Relaxed structures: I4/mcm Zr2Ni(101) on P-421c Pd4S(001)

4 cells of Zr2Ni(101) on 4 of Pd4S(001), with [1-1-1] along [100]; the film is strained by +0.8% and −2.4% in the plane and +1.0% along its normal. The learned potential PET-MAD placed the film on the substrate, for up to three pairs of terminations. DFT then relaxed up to 6 Å on each side of the interface, with the rest of the substrate held and the rest of the film rigid, and the same atoms of each slab alone.

The interface (24 Ni, 80 Pd, 20 S and 48 Zr atoms), relaxed in r2SCAN+rVV10:
172
Lattice="5.1356 0 0 0 20.5425 0 0 0 38.4" pbc="T T F"
S 2.581 2.565 6.545
S 2.581 7.701 6.545
S 2.581 12.836 6.545
S 2.581 17.972 6.545
Pd 3.725 0.751 7.371
Pd 1.427 4.378 7.361
Pd 3.725 5.886 7.371
Pd 1.427 9.513 7.361
Pd 3.725 11.022 7.371
Pd 1.427 14.649 7.361
Pd 3.725 16.158 7.371
Pd 1.427 19.784 7.361
Pd 1.153 1.764 8.203
Pd 4.003 3.361 8.209
Pd 1.153 6.899 8.203
Pd 4.003 8.497 8.209
Pd 1.153 12.035 8.203
Pd 4.003 13.632 8.209
Pd 1.153 17.171 8.203
Pd 4.003 18.768 8.209
S 0.001 0.001 9.246
S 0.001 5.137 9.246
S 0.001 10.272 9.246
S 0.001 15.408 9.246
Pd 3.299 1.227 10.079
Pd 1.836 3.902 10.073
Pd 3.299 6.362 10.079
Pd 1.836 9.037 10.073
Pd 3.299 11.498 10.079
Pd 1.836 14.173 10.073
Pd 3.299 16.634 10.079
Pd 1.836 19.308 10.073
Pd 0.748 1.368 11.093
Pd 4.386 3.766 11.096
Pd 0.748 6.503 11.093
Pd 4.386 8.902 11.096
Pd 0.748 11.639 11.093
Pd 4.386 14.037 11.096
Pd 0.748 16.775 11.093
Pd 4.386 19.173 11.096
S 2.568 2.568 11.964
S 2.568 7.703 11.964
S 2.568 12.839 11.964
S 2.568 17.975 11.964
Pd 3.76 0.757 12.846
Pd 1.376 4.378 12.846
Pd 3.76 5.893 12.846
Pd 1.376 9.514 12.846
Pd 3.76 11.029 12.846
Pd 1.376 14.649 12.846
Pd 3.76 16.164 12.846
Pd 1.376 19.785 12.846
Pd 1.192 1.81 13.882
Pd 3.944 3.325 13.882
Pd 1.192 6.946 13.882
Pd 3.944 8.461 13.882
Pd 1.192 12.082 13.882
Pd 3.944 13.596 13.882
Pd 1.192 17.217 13.882
Pd 3.944 18.732 13.882
S 5.124 0.011 14.67
S 0.021 5.127 14.704
S 0.047 15.371 14.676
S 5.122 10.28 14.779
Pd 1.818 9.109 15.499
Pd 3.319 11.461 15.55
Pd 1.772 3.963 15.605
Pd 3.414 6.313 15.623
Pd 3.408 16.505 15.553
Pd 1.703 14.232 15.731
Pd 1.669 19.504 15.833
Pd 3.554 1.073 15.936
Pd 4.33 3.739 16.565
Pd 4.353 8.934 16.67
Pd 4.286 13.883 16.721
Pd 0.84 16.893 16.682
Pd 0.863 6.607 16.79
Pd 0.796 11.581 16.769
S 2.832 18.009 17.147
S 2.432 2.552 17.362
S 2.996 7.233 17.67
S 2.305 13.146 17.693
Pd 4.667 19.356 17.747
Pd 0.442 1.381 17.904
Pd 1.797 9.096 18.142
Pd 3.446 11.237 18.266
Pd 3.924 16.125 18.312
Pd 1.085 4.346 18.373
Pd 3.016 0.86 19.12
Pd 2.01 18.91 19.135
Pd 0.372 13.82 19.209
Pd 3.528 3.531 19.273
Pd 4.35 6.077 19.286
Pd 1.388 16.261 19.325
Pd 4.475 8.792 19.372
Pd 0.717 11.142 19.458
Pd 2.955 13.079 20.213
Pd 4.403 18.068 20.219
Zr 0.367 0.022 20.427
Pd 0.738 2.631 20.368
Pd 1.857 7.782 20.414
Zr 1.843 5.178 20.794
Zr 2.994 10.409 20.892
Zr 4.156 15.488 20.908
Ni 2.955 19.956 21.33
Ni 4.441 4.555 21.447
Ni 0.452 9.675 21.533
Ni 1.589 14.841 21.464
Zr 3.144 2.065 21.563
Zr 1.682 17.565 21.564
Zr 4.378 7.242 21.685
Zr 0.338 12.447 21.676
Zr 0.549 2.871 23.137
Zr 2.961 13.149 23.146
Zr 4.248 18.309 23.081
Zr 1.811 8.002 23.19
Ni 4.307 0.463 23.342
Ni 0.56 5.591 23.417
Ni 1.748 10.768 23.424
Ni 2.962 15.923 23.398
Zr 1.685 20.282 23.651
Zr 3.09 4.829 23.756
Zr 4.292 10.012 23.799
Zr 0.368 15.155 23.767
Zr 3.06 2.11 25.119
Zr 4.338 7.267 25.149
Zr 1.701 17.582 25.12
Zr 0.425 12.431 25.155
Ni 0.471 1.393 25.462
Ni 1.764 6.541 25.501
Ni 2.999 11.711 25.502
Ni 4.27 16.851 25.48
Zr 4.24 19.579 25.826
Zr 0.43 4.148 25.855
Zr 1.704 9.311 25.877
Zr 2.95 14.462 25.859
Zr 3.015 4.807 27.203
Zr 4.299 9.942 27.203
Zr 0.448 15.078 27.203
Zr 1.731 20.214 27.203
Ni 1.704 2.41 27.535
Ni 2.988 7.546 27.535
Ni 4.271 12.682 27.535
Ni 0.42 17.817 27.535
Zr 4.274 1.686 27.923
Zr 0.422 6.822 27.923
Zr 1.706 11.958 27.923
Zr 2.99 17.093 27.923
Zr 0.398 4.13 29.264
Zr 1.682 9.266 29.264
Zr 2.965 14.402 29.264
Zr 4.249 19.537 29.264
Ni 2.931 3.377 29.62
Ni 4.215 8.512 29.62
Ni 0.363 13.648 29.62
Ni 1.647 18.783 29.62
Zr 1.658 1.012 29.952
Zr 2.942 6.147 29.952
Zr 4.226 11.283 29.952
Zr 0.374 16.418 29.952
Zr 4.299 1.692 31.267
Zr 0.447 6.827 31.267
Zr 1.731 11.963 31.267
Zr 3.015 17.098 31.267
Ni 4.363 4.37 31.544
Ni 0.512 9.506 31.544
Ni 1.796 14.642 31.544
Ni 3.079 19.777 31.544
Zr 1.826 3.73 31.881
Zr 3.11 8.866 31.881
Zr 4.394 14.002 31.881
Zr 0.542 19.137 31.881

The strained slab of I4/mcm Zr2Ni(101) alone (24 Ni and 48 Zr atoms), relaxed in r2SCAN+rVV10:
72
Lattice="5.1356 0 0 0 20.5425 0 0 0 24" pbc="T T F"
Zr 0.244 0.077 6.583
Zr 1.528 5.212 6.583
Zr 2.812 10.347 6.583
Zr 4.097 15.483 6.583
Ni 4.171 4.616 6.958
Ni 0.32 9.752 6.958
Ni 1.604 14.887 6.958
Ni 2.887 20.023 6.958
Zr 2.949 2.178 7.244
Zr 4.233 7.314 7.244
Zr 0.382 12.449 7.244
Zr 1.666 17.585 7.244
Zr 0.467 2.855 8.592
Zr 1.751 7.991 8.592
Zr 3.036 13.126 8.592
Zr 4.319 18.262 8.592
Ni 4.316 0.501 8.875
Ni 0.464 5.636 8.875
Ni 1.748 10.772 8.875
Ni 3.033 15.907 8.875
Zr 2.998 4.885 9.245
Zr 4.283 10.02 9.245
Zr 0.431 15.156 9.245
Zr 1.715 20.291 9.245
Zr 3.013 2.175 10.613
Zr 4.297 7.311 10.613
Zr 0.446 12.446 10.613
Zr 1.73 17.582 10.613
Ni 0.431 1.444 10.984
Ni 1.714 6.579 10.984
Ni 2.999 11.715 10.984
Ni 4.282 16.85 10.984
Zr 0.396 4.195 11.32
Zr 1.68 9.331 11.32
Zr 2.964 14.466 11.319
Zr 4.248 19.602 11.32
Zr 2.991 4.835 12.68
Zr 4.275 9.97 12.68
Zr 0.423 15.106 12.68
Zr 1.707 20.241 12.68
Ni 1.679 2.438 13.012
Ni 2.963 7.574 13.012
Ni 4.247 12.709 13.012
Ni 0.396 17.845 13.012
Zr 4.25 1.714 13.4
Zr 0.398 6.85 13.4
Zr 1.682 11.985 13.4
Zr 2.966 17.121 13.4
Zr 0.373 4.158 14.741
Zr 1.657 9.294 14.741
Zr 2.941 14.43 14.741
Zr 4.225 19.565 14.741
Ni 2.907 3.404 15.098
Ni 4.191 8.54 15.098
Ni 0.339 13.676 15.098
Ni 1.623 18.811 15.098
Zr 1.634 1.039 15.429
Zr 2.918 6.175 15.429
Zr 4.202 11.31 15.429
Zr 0.35 16.446 15.429
Zr 4.275 1.719 16.745
Zr 0.423 6.855 16.745
Zr 1.707 11.991 16.745
Zr 2.991 17.126 16.745
Ni 4.339 4.398 17.022
Ni 0.487 9.534 17.022
Ni 1.771 14.669 17.022
Ni 3.055 19.805 17.022
Zr 1.802 3.758 17.359
Zr 3.085 8.894 17.359
Zr 4.369 14.029 17.359
Zr 0.518 19.165 17.359

The interface (24 Ni, 80 Pd, 20 S and 48 Zr atoms), relaxed in r2SCAN+rVV10:
172
Lattice="5.1356 0 0 0 20.5425 0 0 0 38.4" pbc="T T F"
Pd 1.194 1.847 6.682
Pd 3.968 3.285 6.693
Pd 1.194 6.983 6.682
Pd 3.968 8.421 6.693
Pd 1.194 12.119 6.682
Pd 3.968 13.556 6.693
Pd 1.194 17.254 6.682
Pd 3.968 18.692 6.693
S 0.015 0 7.301
S 0.015 5.135 7.301
S 0.015 10.271 7.301
S 0.015 15.406 7.301
Pd 3.381 1.124 8.22
Pd 1.77 3.993 8.232
Pd 3.381 6.26 8.22
Pd 1.77 9.129 8.232
Pd 3.381 11.396 8.22
Pd 1.77 14.265 8.232
Pd 3.381 16.531 8.22
Pd 1.77 19.4 8.232
Pd 0.793 1.371 9.326
Pd 4.358 3.753 9.336
Pd 0.793 6.507 9.326
Pd 4.358 8.888 9.336
Pd 0.793 11.643 9.326
Pd 4.358 14.024 9.336
Pd 0.793 16.778 9.326
Pd 4.358 19.16 9.336
S 2.569 2.567 10.2
S 2.569 7.703 10.2
S 2.569 12.838 10.2
S 2.569 17.974 10.2
Pd 3.763 0.766 11.066
Pd 1.383 4.374 11.069
Pd 3.763 5.902 11.066
Pd 1.383 9.509 11.069
Pd 3.763 11.037 11.066
Pd 1.383 14.645 11.069
Pd 3.763 16.173 11.066
Pd 1.383 19.78 11.069
Pd 1.192 1.81 12.1
Pd 3.944 3.325 12.1
Pd 1.192 6.946 12.1
Pd 3.944 8.461 12.1
Pd 1.192 12.082 12.1
Pd 3.944 13.596 12.1
Pd 1.192 17.217 12.1
Pd 3.944 18.732 12.1
S 0 0 12.982
S 0 5.136 12.982
S 0 10.271 12.982
S 0 15.407 12.982
Pd 3.325 1.192 13.864
Pd 1.81 3.944 13.864
Pd 3.325 6.328 13.864
Pd 1.81 9.079 13.864
Pd 3.325 11.463 13.864
Pd 1.81 14.215 13.864
Pd 3.325 16.599 13.864
Pd 1.81 19.351 13.864
Pd 0.818 1.376 14.875
Pd 0.742 6.585 14.892
Pd 0.705 11.705 14.916
Pd 4.366 3.794 14.966
Pd 4.355 8.979 14.975
Pd 4.391 14.12 15.032
Pd 0.734 16.766 14.961
Pd 4.467 19.235 15.021
S 2.582 12.814 15.598
S 2.59 17.931 15.587
S 2.501 7.803 15.732
S 2.579 2.593 15.786
Pd 1.417 4.44 16.496
Pd 1.432 9.635 16.603
Pd 3.792 6.193 16.691
Pd 1.587 14.504 16.69
Pd 2.43 19.877 16.721
Pd 3.719 11.318 16.849
Pd 3.724 16.376 16.797
Pd 4.182 1.352 16.897
Pd 0.252 18.442 17.689
Pd 1.301 7.024 17.789
Pd 4.132 8.663 17.818
Pd 3.814 3.822 17.872
Pd 4.32 13.739 17.884
S 0.808 0.189 18.063
S 0.362 15.861 18.148
S 0.165 10.678 18.405
S 4.688 5.847 18.875
Pd 1.646 12.634 18.919
Pd 1.421 4.474 19.094
Pd 2.93 17.902 19.109
Pd 2.544 15.237 19.2
Pd 3.846 20.331 19.213
Pd 2.014 9.547 19.267
Pd 5.06 2.176 19.473
Pd 2.428 1.977 19.879
Pd 3.056 7.079 20.019
Pd 4.114 12.023 20.038
Pd 0.368 17.206 20.186
Zr 1.42 19.805 20.427
Zr 0.178 14.443 20.507
Zr 4.437 9.352 20.633
Zr 3.44 4.261 20.733
Zr 0.666 6.286 21.294
Ni 2.793 13.834 21.3
Ni 4.036 18.977 21.328
Ni 0.763 3.571 21.367
Zr 1.666 11.403 21.405
Ni 1.827 8.683 21.543
Zr 2.813 16.56 21.503
Zr 4.215 1.09 21.71
Zr 4.233 12.182 22.932
Zr 1.747 1.928 22.977
Zr 3.212 7.02 22.956
Zr 0.252 17.323 22.994
Ni 1.856 4.742 23.231
Ni 4.168 14.935 23.225
Ni 0.372 20.044 23.246
Ni 3.058 9.842 23.299
Zr 4.351 3.928 23.643
Zr 0.429 9.093 23.643
Zr 1.574 14.179 23.556
Zr 2.852 19.338 23.599
Zr 4.264 1.223 25.017
Zr 0.519 6.356 24.976
Zr 1.692 11.513 24.991
Zr 2.879 16.615 24.985
Ni 1.671 0.503 25.345
Ni 3.041 5.657 25.334
Ni 0.336 15.894 25.335
Ni 4.268 10.791 25.359
Zr 1.67 3.262 25.715
Zr 2.968 8.396 25.715
Zr 4.185 13.525 25.688
Zr 0.305 18.657 25.706
Zr 4.248 3.893 27.058
Zr 0.396 9.029 27.058
Zr 1.68 14.164 27.058
Zr 2.964 19.3 27.058
Ni 2.936 1.497 27.39
Ni 4.22 6.632 27.39
Ni 0.368 11.768 27.39
Ni 1.652 16.903 27.39
Zr 0.37 0.773 27.778
Zr 1.654 5.908 27.778
Zr 2.938 11.044 27.778
Zr 4.222 16.18 27.778
Zr 1.63 3.217 29.119
Zr 2.914 8.352 29.119
Zr 4.198 13.488 29.119
Zr 0.346 18.624 29.119
Ni 4.163 2.463 29.476
Ni 0.312 7.598 29.476
Ni 1.595 12.734 29.476
Ni 2.879 17.87 29.476
Zr 2.89 0.098 29.807
Zr 4.174 5.233 29.807
Zr 0.323 10.369 29.807
Zr 1.607 15.505 29.807
Zr 0.395 0.778 31.123
Zr 1.679 5.913 31.123
Zr 2.963 11.049 31.123
Zr 4.247 16.185 31.123
Ni 0.46 3.457 31.4
Ni 1.744 8.592 31.4
Ni 3.028 13.728 31.4
Ni 4.312 18.864 31.4
Zr 3.058 2.817 31.737
Zr 4.342 7.952 31.737
Zr 0.49 13.088 31.737
Zr 1.774 18.224 31.737

The interface (24 Ni, 80 Pd, 20 S and 48 Zr atoms), relaxed in r2SCAN+rVV10:
172
Lattice="5.1356 0 0 0 20.5425 0 0 0 38.4" pbc="T T F"
Pd 3.708 0.777 6.739
Pd 1.426 4.351 6.737
Pd 3.708 5.913 6.739
Pd 1.426 9.487 6.737
Pd 3.708 11.048 6.739
Pd 1.426 14.622 6.737
Pd 3.708 16.184 6.739
Pd 1.426 19.758 6.737
Pd 1.223 1.835 7.594
Pd 3.909 3.294 7.593
Pd 1.223 6.971 7.594
Pd 3.909 8.429 7.593
Pd 1.223 12.107 7.594
Pd 3.909 13.565 7.593
Pd 1.223 17.242 7.594
Pd 3.909 18.701 7.593
S 0 5.132 8.374
S 0 10.268 8.374
S 0 15.403 8.374
S 0 20.539 8.374
Pd 3.316 1.217 9.396
Pd 1.822 3.913 9.396
Pd 3.316 6.353 9.396
Pd 1.822 9.049 9.396
Pd 3.316 11.488 9.396
Pd 1.822 14.185 9.396
Pd 3.316 16.624 9.396
Pd 1.822 19.32 9.396
Pd 0.754 1.359 10.405
Pd 4.383 3.774 10.408
Pd 0.754 6.495 10.405
Pd 4.383 8.91 10.408
Pd 0.754 11.631 10.405
Pd 4.383 14.046 10.408
Pd 0.754 16.766 10.405
Pd 4.383 19.181 10.408
S 2.568 2.567 11.281
S 2.568 7.702 11.281
S 2.568 12.838 11.281
S 2.568 17.974 11.281
Pd 3.76 0.757 12.152
Pd 1.376 4.378 12.152
Pd 3.76 5.893 12.152
Pd 1.376 9.514 12.152
Pd 3.76 11.029 12.152
Pd 1.376 14.649 12.152
Pd 3.76 16.164 12.152
Pd 1.376 19.785 12.152
Pd 1.192 1.81 13.188
Pd 3.944 3.325 13.188
Pd 1.192 6.946 13.188
Pd 3.944 8.461 13.188
Pd 1.192 12.082 13.188
Pd 3.944 13.596 13.188
Pd 1.192 17.217 13.188
Pd 3.944 18.732 13.188
S 0 0 14.07
S 0 5.136 14.07
S 0 10.271 14.07
S 0 15.407 14.07
Pd 3.359 1.17 14.844
Pd 3.334 6.311 14.923
Pd 1.797 14.169 14.935
Pd 1.806 3.966 15.009
Pd 1.794 9.082 14.969
Pd 3.318 11.473 14.997
Pd 3.312 16.542 15.014
Pd 1.72 19.339 14.982
Pd 0.759 6.531 15.939
Pd 4.37 8.954 15.938
Pd 4.251 19.05 15.942
Pd 0.928 1.397 16.01
Pd 4.409 3.776 15.962
Pd 0.733 16.705 15.953
Pd 0.73 11.61 16.067
Pd 4.394 14.088 16.151
S 2.637 7.595 16.748
S 2.555 12.822 16.772
S 2.543 2.797 16.928
S 2.396 18.048 16.874
Pd 3.886 0.938 17.451
Pd 3.995 6.005 17.85
Pd 1.538 14.6 17.771
Pd 2.272 9.612 17.866
Pd 0.782 19.674 17.852
Pd 3.997 11.787 18.213
Pd 4.956 8.427 18.515
Pd 0.351 16.969 18.535
Pd 4.617 3.295 18.592
Pd 1.955 4.355 18.651
Pd 2.957 16.88 18.827
Pd 1.641 1.512 18.935
Pd 4.186 14.472 18.941
Pd 3.14 19.57 19.063
S 0.688 6.257 19.341
S 0.467 10.485 19.254
Pd 1.73 12.697 19.866
Pd 2.794 7.544 19.952
Zr 3.011 10.191 20.523
Zr 1.547 15.274 20.524
Zr 0.208 20.424 20.489
S 4.103 2.287 20.605
Zr 4.039 4.975 20.677
S 0.345 17.867 20.651
Ni 4.109 15.974 21.105
Ni 2.769 0.534 21.186
Ni 1.607 5.573 21.195
Zr 4.204 13.239 21.215
Zr 1.478 2.92 21.311
Zr 0.296 8.141 21.311
Ni 0.516 10.835 21.342
Zr 2.846 18.339 21.371
Zr 2.901 7.402 22.835
Zr 1.692 12.553 22.846
Zr 4.096 2.262 23.074
Ni 0.311 14.837 23.078
Zr 0.295 17.595 23.098
Ni 2.823 4.613 23.183
Ni 1.68 9.766 23.192
Ni 4.12 19.99 23.172
Zr 1.504 0.217 23.496
Zr 0.262 5.396 23.491
Zr 4.177 10.525 23.475
Zr 2.859 15.617 23.46
Zr 1.537 2.956 24.926
Zr 0.331 8.099 24.866
Zr 4.195 13.234 24.882
Zr 2.851 18.345 24.916
Ni 2.901 8.82 25.247
Ni 1.613 13.938 25.235
Ni 4.116 3.703 25.287
Ni 0.285 19.079 25.296
Zr 2.833 6.08 25.602
Zr 1.556 11.206 25.606
Zr 4.075 0.885 25.669
Zr 0.238 16.276 25.675
Zr 1.58 0.288 26.979
Zr 0.296 5.424 26.979
Zr 4.148 10.559 26.979
Zr 2.864 15.695 26.979
Ni 0.268 2.685 27.311
Ni 4.12 7.82 27.311
Ni 2.836 12.956 27.311
Ni 1.552 18.092 27.311
Zr 2.838 3.409 27.699
Zr 1.554 8.544 27.699
Zr 0.271 13.68 27.699
Zr 4.122 18.816 27.699
Zr 4.098 0.965 29.04
Zr 2.814 6.1 29.04
Zr 1.53 11.236 29.04
Zr 0.246 16.372 29.04
Ni 1.495 1.718 29.397
Ni 0.212 6.854 29.397
Ni 4.063 11.99 29.397
Ni 2.779 17.125 29.397
Zr 0.223 4.084 29.728
Zr 4.074 9.219 29.728
Zr 2.79 14.355 29.728
Zr 1.507 19.491 29.728
Zr 2.863 3.404 31.044
Zr 1.579 8.539 31.044
Zr 0.295 13.675 31.044
Zr 4.147 18.81 31.044
Ni 2.928 0.725 31.321
Ni 1.644 5.86 31.321
Ni 0.36 10.996 31.321
Ni 4.212 16.131 31.321
Zr 0.39 1.365 31.658
Zr 4.242 6.5 31.658
Zr 2.958 11.636 31.658
Zr 1.674 16.772 31.658
